Relaxed structures: Fm-3m Ca(100) on Cmcm InVO4(011)

4 cells of Ca(100) on 1 of InVO4(011), with [001] along [100]; the film is strained by +3.5% and −3.4% in the plane and +0.4% along its normal. The learned potential PET-MAD placed the film on the substrate, for up to three pairs of terminations. DFT then relaxed up to 6 Å on each side of the interface, with the rest of the substrate held and the rest of the film rigid, and the same atoms of each slab alone.

The interface (Ca20In14O56V14), relaxed in r2SCAN+rVV10:
104
Lattice="5.7511 0 0 0 10.7321 0 0 0 44.8" pbc="T T F"
O 5.748 5.44 7.108
O 0.003 0.245 7.19
O 1.383 2.78 7.281
O 4.359 2.771 7.281
V 5.75 1.93 7.776
In 2.875 3.681 8.379
In 0.002 9.443 8.44
V 5.749 5.78 8.647
O 5.745 7.505 8.828
O 1.517 5.099 9.357
O 4.231 5.096 9.358
O 5.748 1.923 9.455
O 2.875 7.787 9.911
O 1.41 10.138 9.874
O 4.34 10.137 9.873
O 2.875 2.272 9.965
V 2.875 9.35 10.46
In 2.874 5.903 10.885
In 5.75 0.582 11.049
V 2.874 2.469 11.601
O 2.874 4.084 11.977
O 2.877 9.427 12.111
O 1.405 1.71 12.23
O 4.345 1.712 12.23
O 1.481 6.748 12.392
O 4.269 6.746 12.391
O 0.001 4.409 12.54
O 0.001 9.783 12.539
V 0 5.993 13.025
In 0 2.563 13.61
In 2.876 7.929 13.61
V 0 9.865 14.196
O 0 0.725 14.691
O 0 6.094 14.688
O 1.476 9.095 14.8
O 4.275 9.095 14.8
O 1.4 3.44 15.026
O 4.351 3.44 15.026
O 2.876 1.078 15.135
O 2.876 6.441 15.137
V 2.876 2.669 15.63
In 0 4.605 16.215
In 2.876 9.971 16.215
V 2.876 6.541 16.801
O 2.876 2.77 17.294
O 2.876 8.133 17.296
O 1.4 5.771 17.405
O 4.351 5.771 17.405
O 1.476 0.116 17.631
O 4.275 0.116 17.631
O 0 3.117 17.743
O 0 8.486 17.74
V 0 10.078 18.235
In 2.876 1.282 18.821
In 0 6.648 18.821
V 0 3.218 19.407
O 5.732 4.8 19.892
O 5.726 10.153 19.893
O 4.284 2.413 19.994
O 1.491 2.462 19.989
O 2.867 5.183 20.314
O 1.368 7.499 20.311
O 4.335 7.495 20.296
O 2.807 10.656 20.43
V 2.854 6.725 20.92
In 2.921 3.316 21.356
In 5.706 8.675 21.453
V 2.785 10.669 22.082
O 0.038 1.876 22.511
O 2.842 6.736 22.588
O 4.222 9.818 22.603
O 1.323 9.895 22.625
O 1.509 4.2 22.657
O 4.353 4.213 22.664
O 2.864 1.53 22.794
V 0.048 3.41 23.131
O 5.687 7.44 23.176
In 5.543 0.228 23.943
In 2.87 5.232 24.208
V 5.707 7.438 24.844
O 0.241 3.263 24.86
Ca 2.328 2.14 25
O 1.127 6.272 25.438
O 4.229 6.846 25.571
O 0.548 8.854 25.657
Ca 5.354 4.808 26.39
Ca 2.453 7.816 26.573
Ca 5.505 10.432 26.98
Ca 2.5 4.925 29.492
Ca 2.555 10.495 29.515
Ca 5.364 7.632 29.623
Ca 5.395 2.406 29.66
Ca 2.511 2.339 32.352
Ca 5.387 5.022 32.352
Ca 2.511 7.705 32.352
Ca 5.387 10.389 32.352
Ca 5.388 2.337 35.121
Ca 2.512 5.02 35.121
Ca 5.388 7.703 35.121
Ca 2.512 10.386 35.121
Ca 2.517 2.334 37.809
Ca 5.393 5.017 37.809
Ca 2.517 7.7 37.809
Ca 5.393 10.383 37.809

The strained slab of Fm-3m Ca(100) alone (Ca20), relaxed in r2SCAN+rVV10:
20
Lattice="5.7511 0 0 0 10.7321 0 0 0 24" pbc="T T F"
Ca 2.441 2.242 6.545
Ca 5.317 4.924 6.547
Ca 2.441 7.607 6.546
Ca 5.317 10.291 6.545
Ca 5.312 2.242 9.235
Ca 2.437 4.926 9.236
Ca 5.311 7.612 9.235
Ca 2.436 10.294 9.235
Ca 2.434 2.247 11.998
Ca 5.31 4.93 11.998
Ca 2.434 7.613 11.998
Ca 5.31 10.296 11.998
Ca 5.311 2.244 14.767
Ca 2.435 4.927 14.767
Ca 5.311 7.61 14.767
Ca 2.435 10.293 14.767
Ca 2.44 2.241 17.455
Ca 5.316 4.924 17.455
Ca 2.44 7.607 17.455
Ca 5.316 10.29 17.455
